Relaxed structures from a DFT study of the coherent interface of C54 TiSi2(001) with Al-terminated α-Al2O3(0001)

They can include metastable forms and reference structures, such as a clean host or a free molecule. Learned potentials proposed many of the starting structures, and made any amorphous part.

A slab (Al32O48Si56Ti28), relaxed in r2SCAN with the first 2 atoms held:
164
Lattice="9.5153 0 0 4.7153 8.2648 0 0 0 43.064" pbc="T T F"
O 8.735 7.002 11.456
Ti 10.702 5.042 25.958
Al 4.743 0.032 6.985
Al 9.501 0.032 6.985
Al 7.101 4.164 6.986
Al 11.858 4.164 6.985
O 3.933 1.509 7.116
O 8.691 1.509 7.116
O 6.235 2.721 7.119
O 10.993 2.721 7.119
O 4.026 4.118 7.116
O 8.784 4.118 7.116
O 6.291 5.641 7.116
O 11.049 5.641 7.116
O 8.593 6.853 7.118
O 13.351 6.853 7.119
O 6.384 8.25 7.116
O 11.141 8.25 7.116
Al 2.358 1.406 7.979
Al 7.116 1.406 7.979
Al 4.716 5.538 7.979
Al 9.474 5.538 7.979
Al 4.732 2.783 8.261
Al 9.49 2.784 8.261
Al 7.09 6.916 8.261
Al 11.847 6.916 8.261
O 3.116 0.123 9.259
O 7.874 0.122 9.259
O 0.88 1.393 9.259
O 5.637 1.393 9.259
O 3.088 2.694 9.263
O 7.846 2.694 9.263
O 5.474 4.255 9.259
O 10.231 4.255 9.259
O 3.237 5.525 9.26
O 7.995 5.525 9.259
O 5.446 6.826 9.263
O 10.203 6.826 9.262
Al 4.745 0.024 10.156
Al 9.503 0.024 10.157
Al 7.103 4.156 10.157
Al 11.861 4.157 10.157
Al 2.363 1.406 10.563
Al 7.121 1.405 10.564
Al 4.721 5.538 10.564
Al 9.478 5.538 10.563
O 1.471 0.038 11.461
O 6.229 0.037 11.461
O 3.993 1.308 11.461
O 8.75 1.307 11.462
O 6.379 2.868 11.458
O 11.136 2.868 11.459
O 3.829 4.17 11.462
O 8.587 4.17 11.461
O 6.35 5.44 11.461
O 11.108 5.44 11.462
O 13.494 7.001 11.458
Al 4.735 2.779 12.46
Al 9.492 2.779 12.46
Al 7.092 6.911 12.459
Al 11.85 6.911 12.46
Al 4.75 0.024 12.741
Al 9.508 0.024 12.742
Al 7.109 4.157 12.741
Al 11.866 4.156 12.742
O 5.44 1.444 13.604
O 10.198 1.444 13.605
O 3.232 2.842 13.603
O 7.989 2.842 13.602
O 5.533 4.054 13.605
O 10.291 4.053 13.606
O 7.798 5.577 13.604
O 12.556 5.577 13.605
O 5.589 6.974 13.602
O 10.346 6.974 13.601
O 7.891 8.186 13.604
O 12.648 8.186 13.605
Al 2.366 1.398 13.735
Al 7.123 1.398 13.735
Al 4.723 5.53 13.735
Al 9.481 5.53 13.737
Si 7.052 4.422 23.732
Si 11.813 4.425 23.743
Si 4.837 5.662 23.732
Si 9.59 5.659 23.743
Si 0.235 0.101 23.79
Si 4.991 0.114 23.795
Si 2.181 1.706 23.795
Si 6.938 1.719 23.79
Ti 4.669 2.957 23.791
Ti 9.431 2.952 23.792
Ti 7.219 7.127 23.791
Ti 11.973 7.132 23.792
Ti 3.586 0.91 25.838
Ti 8.344 0.91 25.828
Si 5.939 2.322 25.931
Si 10.699 2.324 25.934
Si 3.5 3.669 25.903
Si 8.259 3.673 25.899
Ti 5.944 5.042 25.947
Si 8.388 6.414 25.904
Si 13.144 6.411 25.899
Si 5.949 7.762 25.931
Si 10.705 7.76 25.934
Ti 1.208 0.909 28.049
Ti 5.964 0.911 28.049
Si 3.611 2.295 28.033
Si 8.37 2.293 28.019
Si 8.277 7.789 28.033
Si 13.033 7.791 28.019
Si 5.911 3.65 28.068
Si 10.67 3.646 28.082
Ti 3.564 5.043 28.057
Ti 8.324 5.041 28.057
Si 5.977 6.434 28.068
Si 10.733 6.438 28.082
Si 2.429 0.235 30.176
Si 7.189 0.237 30.168
Si 4.744 1.584 30.176
Si 9.499 1.583 30.168
Ti 2.391 2.973 30.188
Ti 7.149 2.973 30.162
Si 4.786 4.372 30.178
Si 9.542 4.37 30.186
Si 7.101 5.712 30.178
Si 11.861 5.714 30.186
Ti 4.738 7.111 30.162
Ti 9.496 7.111 30.188
Si 9.586 0.239 32.283
Si 4.791 0.258 32.316
Si 2.382 1.562 32.316
Si 7.101 1.58 32.283
Ti 4.764 2.988 32.301
Ti 9.521 2.962 32.301
Si 7.184 4.367 32.286
Si 11.903 4.386 32.318
Si 4.704 5.717 32.286
Si 9.5 5.699 32.318
Ti 7.124 7.096 32.301
Ti 11.882 7.122 32.301
Ti 8.344 0.91 34.396
Si 5.998 2.346 34.444
Si 10.749 2.265 34.431
Si 8.291 3.604 34.445
Si 3.539 3.688 34.431
Ti 5.944 5.042 34.395
Si 8.348 6.396 34.431
Si 13.112 6.48 34.445
Si 5.89 7.738 34.444
Si 10.654 7.819 34.431
Ti 3.586 0.91 34.517
Ti 10.702 5.042 34.513
Ti 1.274 0.83 36.564
Ti 5.898 0.99 36.565
Si 8.399 2.165 36.62
Si 3.585 2.522 36.572
Si 10.694 3.435 36.573
Si 5.887 3.781 36.615
Ti 8.389 4.96 36.567
Ti 3.498 5.124 36.567
Si 6 6.304 36.615
Si 10.709 6.649 36.574
Si 8.303 7.562 36.572
Si 13.004 7.919 36.619
